Relaxed structures from a DFT study of these cases:
- C on Si's site with added H near the interface of SiO2 on Si(001)
- C on Si's site near the interface of SiO2 on Si(001)

They can include metastable forms and reference structures, such as a clean host or a free molecule. Learned potentials proposed many of the starting structures, and made any amorphous part.

A periodic cell (CH7O86Si165, net moment 1 μB), relaxed in r2SCAN:
259
Lattice="12.1738 0 0 0 12.1738 0 -0.3008 0.1299 29.8115" pbc="T T T"
O 0.992 8.324 0.009
O 6.002 6.066 0.111
Si 9.385 11.249 0.104
O 3.844 1.381 0.222
Si 2.488 8.946 0.409
Si 2.292 0.919 0.546
O 10.446 10.094 0.485
Si 4.512 5.547 0.645
Si 11.75 7.677 0.637
Si 7.142 10.559 0.633
Si 5.323 1.913 0.709
Si 11.937 3.904 0.744
Si 7.489 6.612 0.682
Si 9.589 3.282 0.902
O 9.892 0.311 1.003
Si 2.353 10.976 1.692
Si 3.546 7.335 1.832
Si 6.143 0.069 1.937
Si 7.233 8.585 1.944
Si 10.932 9.432 1.93
Si 1.143 2.425 1.959
Si 8.439 4.959 2.047
Si 12.125 5.867 1.991
Si 4.85 3.73 2.078
Si 9.685 1.388 2.223
Si 0.542 10.408 3.174
Si 4.205 11.548 3.163
Si 2.948 3.13 3.326
Si 1.791 6.633 3.267
Si 5.354 8 3.254
Si 9.068 9.09 3.345
Si 7.833 0.678 3.448
Si 6.668 4.274 3.426
Si 10.273 5.547 3.398
Si 11.606 1.77 3.456
Si 3.572 1.209 4.577
Si 1.151 8.539 4.554
Si 10.898 3.667 4.703
Si 2.389 4.907 4.732
Si 6.018 6.169 4.659
Si 4.784 9.791 4.652
Si 8.469 10.956 4.693
Si -0.025 12.099 4.735
Si 7.227 2.467 4.806
Si 9.676 7.335 4.773
Si 1.803 0.596 6.029
Si 5.355 1.813 6.044
Si 11.547 7.961 6.032
Si 2.956 9.14 5.989
Si 6.628 10.354 6.043
Si 9.087 3.064 6.096
Si 0.543 4.294 6.056
Si 4.224 5.513 6.054
Si 7.826 6.726 6.079
Si 10.288 11.555 6.072
Si 9.697 1.231 7.428
Si 1.16 2.441 7.378
Si 4.797 3.659 7.399
Si 8.451 4.893 7.434
Si -0.05 6.123 7.404
Si 3.589 7.335 7.398
Si 7.24 8.542 7.447
Si 10.901 9.744 7.433
Si 2.379 10.952 7.394
Si 6.004 12.174 7.414
Si 2.972 3.049 8.748
Si 7.847 0.631 8.759
Si 11.523 1.869 8.781
Si 6.618 4.261 8.778
Si 10.296 5.511 8.768
Si 1.774 6.705 8.769
Si 5.409 7.921 8.792
Si 9.088 9.121 8.813
Si 0.55 10.385 8.767
Si 4.183 11.536 8.783
Si 3.57 1.219 10.11
Si 7.261 2.457 10.14
Si 2.394 4.864 10.125
Si 1.139 8.54 10.101
Si 8.448 10.98 10.119
Si -0.065 12.214 10.128
Si 10.939 3.716 10.157
Si 6.01 6.081 10.159
Si 9.697 7.275 10.187
Si 4.777 9.719 10.166
Si 5.406 1.833 11.45
Si 1.751 0.624 11.501
Si 9.097 3.114 11.495
Si 0.616 4.298 11.55
Si 4.182 5.466 11.533
Si 7.845 6.669 11.526
Si 11.56 7.88 11.523
Si 2.933 9.065 11.507
Si 6.615 10.377 11.474
Si 10.269 11.613 11.47
Si 9.688 1.287 12.832
Si 7.147 8.519 12.797
Si 10.811 9.73 12.764
Si 2.292 10.913 12.799
Si 5.984 12.208 12.826
Si 1.196 2.445 12.911
Si 4.842 3.623 12.86
Si 3.39 7.208 12.93
Si 8.55 4.903 12.952
Si 0.272 6.169 12.972
C 1.888 6.646 14.049
Si 7.813 0.755 14.15
Si 8.957 9.188 14.125
Si 0.471 10.166 14.128
Si 4.112 11.562 14.126
Si 11.503 1.835 14.244
Si 10.506 5.591 14.241
Si 5.299 7.941 14.152
Si 3.034 3.082 14.286
Si 6.63 4.241 14.283
Si 1.308 8.139 15.186
Si 2.385 5.168 15.319
Si 8.325 11.07 15.42
Si 5.981 6.169 15.49
Si 9.743 7.463 15.496
Si 4.753 9.776 15.533
Si 12.006 12.024 15.468
Si 3.548 1.114 15.631
Si 10.926 3.702 15.633
Si 7.149 2.392 15.751
H 0.237 7.406 15.909
Si 7.944 6.607 16.659
Si 2.8 9.218 16.721
Si 0.693 4.398 16.817
Si 6.405 10.924 16.768
Si 10.133 11.519 16.806
Si 1.737 12.197 16.777
Si 8.89 3.562 16.882
Si 4.178 5.639 16.88
Si 5.515 1.047 16.984
O 8.291 5.074 17.117
Si 11.036 8.726 17.1
O 2.154 10.655 17.154
H 4.432 4.3 17.493
O 10.354 10.107 17.65
O 0.397 5.749 17.671
H 9.882 0.438 17.782
O 1.235 3.296 17.908
O 7.838 7.627 17.931
O 3.013 8.396 18.137
O 1.346 0.688 18.216
O 6.856 10.163 18.166
O 9.241 3.141 18.428
O 11.36 7.907 18.467
Si 4.107 7.284 18.623
Si 6.995 8.681 18.812
Si 1.631 2.105 18.935
Si 11.697 6.379 18.864
O 5.5 8.07 18.919
O 10.322 5.553 18.991
Si 4.623 1.347 19.192
O 3.224 2.203 19.233
Si 9.646 4.211 19.585
O 4.331 12.023 19.792
O 3.7 6.708 20.111
O 5.645 2.132 20.177
O 0.409 6.335 20.193
O 7.787 8.829 20.21
O 0.756 2.1 20.302
O 8.366 4.667 20.424
O 10.746 3.5 20.492
H 2.135 11.024 20.584
O 6.053 5.741 20.796
Si 3.464 11.411 21.047
O 10.602 0.921 21.072
O 8.02 1.499 21.078
Si 11.539 2.259 21.115
H 2.395 7.997 21.077
O 8.726 11.164 21.085
Si 4.686 6.376 21.38
Si 6.562 2.039 21.505
Si 7.248 4.943 21.529
Si 8.119 9.724 21.518
Si 9.137 0.457 21.611
Si 0.545 6.95 21.675
O 4.211 10.129 21.689
O 1.726 8.048 21.767
O 6.714 3.53 22.118
O 11.326 7.654 22.068
O 3.348 0.382 22.19
O 5.051 7.729 22.176
O 3.994 5.267 22.328
O 6.729 9.853 22.326
O 9.205 9.056 22.492
O 5.873 1.077 22.624
O 0.801 5.682 22.645
Si 5.241 9.282 22.588
O 11.8 2.676 22.66
O 7.767 5.845 22.771
O 9.074 0.506 23.23
Si 4.348 1.148 23.198
O 3.918 2.699 23.162
O 9.982 4.596 23.181
Si 10.386 8.253 23.221
Si 3.887 4.245 23.58
Si 11.014 3.517 23.806
Si 8.958 5.658 23.853
O 9.721 7.058 24.099
Si 1.089 5.302 24.18
O 11.284 9.16 24.226
O 4.993 9.436 24.191
O 2.47 4.498 24.3
O 11.332 0.243 24.451
Si 9.874 0.926 24.561
O 4.26 0.457 24.669
O 10.107 2.518 24.692
O -0.082 4.31 24.715
O 5.06 4.521 24.67
O 1.147 6.66 25.038
O 1.719 11.991 24.964
O 4.817 7.058 25.122
O 8.407 5.105 25.26
Si 5.448 8.51 25.446
O 7.075 8.497 25.602
Si 0.243 12.16 25.607
Si 11.19 9.382 25.838
Si 3.11 12.278 25.756
O 9.088 0.441 25.869
Si 4.961 5.626 25.851
O 9.6 9.425 26.11
O -0.232 10.756 26.3
Si 1.134 7.377 26.482
O 2.276 8.525 26.5
O 0.338 1.319 26.568
O 11.88 8.139 26.637
Si 8.081 9.267 26.623
O 2.935 1.397 26.727
Si 7.766 5.081 26.737
O 6.298 5.754 26.738
O 3.336 11.007 26.726
O 3.695 5.258 26.766
O 7.471 10.758 26.808
O 4.835 8.972 26.877
O 7.472 3.563 27.192
Si 8.307 12.098 27.166
Si 3.341 9.481 27.254
Si 1.583 1.929 27.457
O 1.773 3.551 27.615
O 1.405 6.212 27.597
O 7.306 1.044 27.743
O 8.75 5.887 27.748
Si 2.498 5.009 27.813
O 8.173 8.476 28.03
O 9.348 11.724 28.349
Si 7.312 2.517 28.404
Si 8.755 7.156 28.791
O 3.036 9.383 28.844
O 1.303 1.21 28.886
H -0.136 4.27 29.146
H 6.045 10.471 29.207
O 5.923 2.597 29.25
O 8.59 2.8 29.348
O 3.185 5.153 29.277
O 10.286 7.427 29.323

A periodic cell (CH7O86Si165, net moment 1 μB), relaxed in r2SCAN:
259
Lattice="12.1738 0 0 0 12.1738 0 -0.3008 0.1299 29.8115" pbc="T T T"
O 0.964 8.336 0.004
O 5.973 6.084 0.102
Si 9.36 11.262 0.112
O 3.808 1.405 0.212
Si 2.46 8.96 0.404
Si 2.258 0.936 0.54
O 10.417 10.101 0.48
Si 4.485 5.564 0.636
Si 11.725 7.688 0.635
Si 7.116 10.58 0.632
Si 5.288 1.937 0.696
Si 11.906 3.923 0.731
Si 7.462 6.627 0.673
Si 9.558 3.296 0.894
O 9.88 0.318 1.013
Si 2.323 10.994 1.681
Si 3.519 7.352 1.823
Si 6.114 0.095 1.924
Si 1.113 2.449 1.949
Si 7.208 8.602 1.934
Si 10.907 9.444 1.925
Si 8.413 4.977 2.039
Si 12.1 5.88 1.987
Si 4.823 3.751 2.071
Si 9.661 1.408 2.22
Si 4.174 11.576 3.147
Si 5.328 8.023 3.241
Si 0.514 10.432 3.165
Si 2.918 3.158 3.313
Si 1.765 6.656 3.26
Si 9.041 9.111 3.338
Si 7.803 0.704 3.436
Si 6.643 4.297 3.415
Si 10.245 5.569 3.392
Si 11.577 1.802 3.453
Si 1.125 8.565 4.544
Si 3.545 1.24 4.56
Si 5.995 6.194 4.646
Si 4.753 9.819 4.629
Si 10.868 3.696 4.705
Si 2.363 4.934 4.723
Si 8.441 10.982 4.678
Si 12.124 12.127 4.723
Si 7.204 2.495 4.795
Si 9.65 7.359 4.766
Si 1.779 0.632 6.014
Si 5.329 1.849 6.024
Si 0.519 4.325 6.05
Si 4.201 5.547 6.039
Si 11.522 7.99 6.022
Si 2.931 9.173 5.973
Si 6.592 10.381 6.018
Si 9.054 3.094 6.097
Si 7.8 6.75 6.07
Si 10.26 11.588 6.055
Si 5.981 0.034 7.383
Si 9.676 1.26 7.421
Si 1.144 2.475 7.37
Si 4.778 3.696 7.382
Si 8.416 4.924 7.441
Si 12.098 6.154 7.396
Si 3.565 7.37 7.381
Si 7.199 8.571 7.421
Si 10.874 9.78 7.414
Si 2.359 10.99 7.372
Si 7.818 0.654 8.735
Si 2.962 3.096 8.735
Si 1.751 6.746 8.749
Si 0.526 10.433 8.739
Si 11.507 1.907 8.771
Si 6.575 4.298 8.79
Si 10.271 5.541 8.764
Si 5.381 7.944 8.784
Si 9.042 9.162 8.772
Si 4.167 11.583 8.754
Si -0.071 0.083 10.119
Si 3.576 1.269 10.087
Si 7.241 2.475 10.117
Si 2.379 4.912 10.108
Si 9.626 7.323 10.14
Si 1.108 8.588 10.064
Si 4.77 9.769 10.127
Si 8.423 11.009 10.101
Si 10.932 3.75 10.159
Si 5.942 6.111 10.19
Si 11.472 7.975 11.436
Si 2.915 9.149 11.439
Si 10.247 11.658 11.442
Si 1.756 0.71 11.471
Si 5.408 1.853 11.451
Si 9.077 3.119 11.466
Si 0.613 4.384 11.541
Si 7.808 6.686 11.517
Si 6.599 10.39 11.465
Si 4.097 5.524 11.596
Si 10.792 9.798 12.746
Si 2.323 10.995 12.738
Si 9.689 1.316 12.824
Si 7.101 8.52 12.799
Si 6.01 12.22 12.834
Si 1.216 2.527 12.902
Si 4.84 3.64 12.866
Si 8.515 4.887 12.913
Si 0.136 6.303 12.867
Si 3.263 7.354 12.932
C 1.607 7.002 13.939
Si 0.488 10.352 14.043
Si 8.944 9.183 14.098
Si 4.164 11.478 14.111
Si 7.854 0.73 14.178
Si 11.519 1.925 14.199
Si 10.466 5.561 14.157
Si 5.246 7.909 14.172
Si 3.126 2.883 14.298
Si 6.64 4.219 14.281
H 1.889 6.141 14.588
Si 1.14 8.406 15.227
Si 9.71 7.392 15.396
Si -0.08 12.179 15.407
Si 5.987 6.134 15.491
Si 8.397 11.039 15.453
Si 3.623 0.969 15.644
Si 10.976 3.745 15.615
Si 4.812 9.744 15.557
Si 7.188 2.382 15.76
Si 2.766 4.435 15.958
Si 7.957 6.593 16.648
Si 11.382 8.363 16.704
Si 2.83 9.189 16.676
Si 10.352 11.36 16.701
Si 6.468 10.914 16.794
Si 1.783 12.142 16.816
Si 8.937 3.568 16.882
Si 5.564 1.029 17.011
Si 0.73 4.159 16.995
O 8.325 5.072 17.134
O 10.95 9.884 17.083
Si 4.523 5.41 17.168
O 2.169 10.595 17.191
O 0.585 5.627 17.679
H 5.274 4.362 17.925
O 7.839 7.612 17.919
H 10.115 12.131 17.95
O 3.048 8.234 18.011
O 0.828 3.1 18.237
O 11.515 7.766 18.22
O 6.913 10.156 18.195
O 1.371 0.552 18.283
O 9.299 3.116 18.418
Si 4.167 7.23 18.642
Si 11.83 6.308 18.809
Si 7.021 8.665 18.824
O 5.51 8.1 18.941
O 10.468 5.462 18.979
Si 1.558 1.936 19.084
Si 4.589 1.339 19.199
O 3.166 2.174 19.223
Si 9.744 4.154 19.593
O 4.311 12.008 19.792
O 3.729 6.717 20.144
O 5.587 2.136 20.201
O 0.477 6.392 20.177
O 7.808 8.787 20.228
O 8.465 4.657 20.425
O 0.795 1.834 20.509
O 10.819 3.395 20.499
H 2.131 10.986 20.601
O 6.103 5.732 20.778
O 10.564 0.853 21.145
O 7.978 1.444 21.05
O 8.708 11.124 21.13
Si 3.462 11.378 21.052
Si 11.543 2.151 21.205
H 2.444 7.986 21.156
Si 4.732 6.351 21.388
Si 6.545 2.031 21.501
Si 7.31 4.932 21.5
Si 8.113 9.68 21.545
Si 9.084 0.426 21.648
Si 0.566 6.958 21.679
O 4.215 10.088 21.674
O 1.764 8.03 21.836
O 6.759 3.524 22.087
O 11.345 7.673 22.055
O 3.357 0.347 22.198
O 5.084 7.693 22.205
O 4.037 5.229 22.315
O 6.723 9.823 22.344
O 9.192 9.011 22.523
O 5.865 1.09 22.642
O 0.765 5.667 22.637
Si 5.236 9.254 22.597
O 11.776 2.615 22.737
O 7.801 5.842 22.75
Si 4.336 1.137 23.207
O 3.89 2.683 23.17
O 9.977 4.556 23.198
Si 10.403 8.234 23.226
O 8.997 0.537 23.264
Si 3.884 4.231 23.58
Si 11.002 3.493 23.856
Si 8.969 5.643 23.854
O 9.768 7.022 24.104
Si 1.071 5.302 24.173
O 11.284 9.156 24.231
O 4.964 9.424 24.193
O 2.464 4.518 24.281
O 11.272 0.225 24.464
Si 9.824 0.929 24.589
O 4.237 0.449 24.677
O -0.084 4.305 24.735
O 5.048 4.503 24.681
O 10.085 2.515 24.756
O 1.12 6.664 25.025
O 1.681 11.998 24.955
O 4.798 7.045 25.129
O 8.387 5.112 25.257
Si 5.423 8.501 25.45
O 7.05 8.495 25.599
Si 0.205 12.159 25.605
Si 11.17 9.381 25.84
Si 3.073 12.276 25.751
O 9.035 0.443 25.889
Si 4.943 5.613 25.857
O 9.575 9.431 26.095
O -0.252 10.753 26.308
Si 1.107 7.375 26.474
O 2.25 8.521 26.494
O 0.302 1.322 26.56
O 11.853 8.136 26.64
Si 8.059 9.265 26.617
O 2.899 1.395 26.723
Si 7.75 5.074 26.735
O 6.279 5.743 26.746
O 3.299 11.004 26.717
O 3.673 5.245 26.765
O 7.439 10.75 26.821
O 4.807 8.97 26.877
O 7.46 3.551 27.176
Si 3.311 9.479 27.248
Si 8.26 12.095 27.184
Si 1.548 1.93 27.451
O 1.744 3.55 27.613
O 1.379 6.208 27.585
O 7.255 1.036 27.763
Si 2.472 5.007 27.809
O 8.731 5.876 27.753
O 8.159 8.469 28.018
Si 7.277 2.521 28.401
O 9.315 11.736 28.357
Si 8.734 7.153 28.787
O 3.008 9.389 28.838
O 1.264 1.215 28.881
H -0.167 4.296 29.134
O 5.883 2.627 29.236
H 6.027 10.492 29.201
O 8.551 2.803 29.349
O 3.155 5.162 29.274
O 10.262 7.43 29.321

A periodic cell (CH7O86Si165, charge +1), relaxed in r2SCAN:
259
Lattice="12.1738 0 0 0 12.1738 0 -0.3008 0.1299 29.8115" pbc="T T T"
O 0.953 8.344 0.004
O 5.958 6.1 0.098
Si 9.355 11.273 0.113
O 3.795 1.419 0.21
Si 2.448 8.969 0.4
Si 2.247 0.947 0.538
O 10.409 10.107 0.477
Si 4.468 5.579 0.628
Si 11.715 7.695 0.633
Si 7.109 10.595 0.627
Si 5.277 1.952 0.686
Si 11.895 3.937 0.726
Si 7.449 6.641 0.661
Si 9.547 3.307 0.885
O 9.882 0.322 1.022
Si 2.315 11.006 1.677
Si 3.508 7.366 1.822
Si 6.104 0.112 1.916
Si 1.103 2.465 1.945
Si 7.198 8.616 1.925
Si 10.899 9.454 1.922
Si 8.402 4.991 2.029
Si 12.091 5.891 1.988
Si 4.812 3.766 2.063
Si 9.654 1.423 2.215
Si 4.166 11.593 3.14
Si 5.318 8.041 3.232
Si 0.505 10.448 3.158
Si 2.908 3.177 3.307
Si 1.754 6.673 3.259
Si 9.029 9.128 3.33
Si 7.793 0.724 3.427
Si 6.63 4.317 3.406
Si 10.232 5.586 3.385
Si 11.569 1.823 3.452
Si 1.114 8.585 4.542
Si 3.537 1.258 4.552
Si 5.985 6.216 4.638
Si 4.746 9.837 4.621
Si 10.861 3.719 4.702
Si 2.356 4.953 4.721
Si 8.432 11.001 4.668
Si 12.117 12.145 4.715
Si 7.195 2.516 4.785
Si 9.64 7.377 4.758
Si 1.771 0.652 6.005
Si 5.321 1.87 6.015
Si 0.511 4.352 6.048
Si 4.194 5.572 6.034
Si 11.507 8.011 6.017
Si 2.924 9.195 5.966
Si 6.585 10.403 6.009
Si 10.253 11.605 6.043
Si 9.044 3.116 6.087
Si 7.789 6.776 6.061
Si 5.973 0.055 7.373
Si 9.667 1.278 7.403
Si 1.136 2.497 7.359
Si 4.777 3.721 7.371
Si 8.41 4.95 7.426
Si 12.092 6.184 7.397
Si 3.56 7.397 7.378
Si 7.194 8.598 7.415
Si 10.856 9.799 7.411
Si 2.35 11.011 7.366
Si 7.814 0.669 8.722
Si 2.958 3.121 8.716
Si 0.513 10.447 8.727
Si 4.16 11.605 8.745
Si 11.493 1.927 8.751
Si 6.577 4.324 8.775
Si 10.257 5.573 8.754
Si 1.746 6.784 8.754
Si 5.377 7.98 8.777
Si 9.027 9.188 8.782
Si -0.1 0.096 10.089
Si 3.572 1.298 10.07
Si 7.254 2.498 10.093
Si 10.913 3.77 10.135
Si 2.376 4.936 10.091
Si 9.625 7.35 10.146
Si 1.106 8.627 10.082
Si 4.76 9.8 10.132
Si 8.399 11.038 10.114
Si 5.958 6.146 10.169
Si 1.734 0.718 11.419
Si 5.423 1.877 11.416
Si 10.236 11.674 11.441
Si 9.077 3.132 11.463
Si 0.592 4.414 11.503
Si 7.809 6.714 11.523
Si 11.474 7.994 11.45
Si 2.917 9.194 11.465
Si 6.569 10.424 11.49
Si 4.103 5.576 11.556
Si 9.68 1.325 12.831
Si 1.131 2.513 12.828
Si 4.903 3.7 12.795
Si 7.094 8.549 12.809
Si 10.786 9.822 12.751
Si 2.311 11.065 12.756
Si 5.998 0.112 12.86
Si 8.527 4.903 12.908
Si 0.147 6.308 12.869
Si 3.271 7.376 12.931
C 1.635 6.973 13.951
Si 0.488 10.363 14.047
Si 3.07 3.021 14.058
Si 8.94 9.203 14.105
Si 4.112 11.667 14.149
Si 7.857 0.749 14.204
Si 11.507 1.908 14.224
Si 10.484 5.555 14.158
Si 5.227 7.977 14.183
Si 6.652 4.263 14.282
H 1.913 6.119 14.591
Si 1.15 8.403 15.203
Si 9.701 7.388 15.373
Si -0.085 12.161 15.446
Si 5.959 6.165 15.503
Si 8.394 11.048 15.486
Si 10.993 3.737 15.63
Si 4.77 9.855 15.553
Si 7.191 2.417 15.77
Si 3.557 1.181 15.865
Si 2.942 3.768 16.18
Si 7.96 6.6 16.655
Si 11.398 8.323 16.67
Si 2.828 9.174 16.674
Si 10.356 11.313 16.748
Si 6.453 10.941 16.816
Si 8.948 3.577 16.903
Si 1.742 12.118 16.908
Si 5.599 1.072 17.08
Si 0.754 3.986 17.052
O 8.343 5.085 17.142
O 10.955 9.828 17.106
Si 4.582 5.265 17.177
O 2.164 10.57 17.221
O 0.783 5.502 17.656
H 5.487 4.357 17.943
O 7.891 7.649 17.902
O 3.062 8.144 17.947
H 10.133 12.064 18.011
O 11.629 7.648 18.132
O 6.848 10.142 18.203
O 0.722 2.993 18.342
O 1.336 0.47 18.391
O 9.288 3.1 18.43
Si 4.16 7.136 18.614
Si 11.971 6.209 18.751
O 5.52 7.995 18.84
Si 7.002 8.644 18.811
O 10.615 5.343 18.892
Si 1.525 1.862 19.183
Si 4.581 1.344 19.259
O 3.132 2.145 19.256
Si 9.797 4.13 19.592
O 4.319 11.998 19.802
O 0.552 6.354 20.148
O 3.749 6.666 20.129
O 7.749 8.774 20.229
O 5.552 2.157 20.264
O 8.543 4.734 20.399
O 10.818 3.342 20.53
O 0.801 1.774 20.617
H 2.146 10.975 20.631
O 6.133 5.713 20.76
O 7.962 1.403 21.027
Si 3.485 11.355 21.073
O 10.553 0.81 21.168
H 2.486 7.955 21.157
O 8.69 11.095 21.151
Si 11.527 2.105 21.266
Si 4.757 6.313 21.381
Si 6.566 2.037 21.527
Si 7.369 4.951 21.48
Si 8.104 9.644 21.554
Si 9.065 0.399 21.663
Si 0.598 6.927 21.658
O 4.247 10.054 21.652
O 1.794 7.999 21.824
O 11.378 7.648 22.02
O 6.852 3.531 22.067
O 3.408 0.321 22.216
O 5.088 7.662 22.191
O 4.063 5.19 22.303
O 6.737 9.777 22.39
O 9.212 8.953 22.474
O 0.774 5.636 22.619
Si 5.24 9.218 22.606
O 5.897 1.118 22.69
O 7.829 5.869 22.733
O 11.751 2.583 22.788
Si 4.359 1.132 23.236
O 3.884 2.669 23.182
O 9.966 4.535 23.209
Si 10.435 8.21 23.196
O 8.974 0.556 23.273
Si 3.888 4.218 23.587
Si 10.987 3.486 23.894
Si 8.979 5.647 23.854
O 9.813 7.006 24.093
Si 1.071 5.297 24.166
O 11.292 9.156 24.197
O 4.934 9.397 24.191
O 2.467 4.52 24.278
O 11.253 0.228 24.463
Si 9.806 0.933 24.603
O 4.245 0.445 24.702
O -0.086 4.31 24.743
O 5.051 4.491 24.686
O 10.069 2.517 24.799
O 1.675 12.009 24.949
O 1.119 6.67 24.999
O 4.789 7.029 25.138
O 8.376 5.135 25.253
Si 5.408 8.489 25.456
O 7.036 8.492 25.593
Si 0.196 12.159 25.596
Si 11.162 9.378 25.809
Si 3.063 12.277 25.759
O 9.012 0.435 25.892
Si 4.939 5.599 25.867
O 9.564 9.432 26.054
O -0.258 10.746 26.287
Si 1.095 7.374 26.454
O 2.236 8.521 26.489
O 0.289 1.317 26.559
O 11.837 8.129 26.611
Si 8.056 9.263 26.6
O 2.885 1.396 26.73
Si 7.746 5.071 26.735
O 3.28 11.002 26.722
O 3.667 5.225 26.77
O 6.273 5.734 26.759
O 7.43 10.742 26.826
O 4.792 8.967 26.878
O 7.463 3.542 27.161
Si 3.296 9.477 27.246
Si 8.243 12.092 27.19
Si 1.531 1.93 27.452
O 1.725 3.55 27.617
O 1.364 6.204 27.562
O 7.236 1.032 27.77
Si 2.455 5.006 27.805
O 8.728 5.864 27.759
O 8.171 8.464 27.998
Si 7.266 2.523 28.392
O 9.306 11.745 28.359
Si 8.731 7.151 28.778
O 2.996 9.388 28.836
O 1.246 1.218 28.884
H -0.173 4.316 29.133
O 5.87 2.642 29.227
H 6.02 10.506 29.196
O 8.536 2.807 29.347
O 3.131 5.179 29.273
O 10.256 7.428 29.324
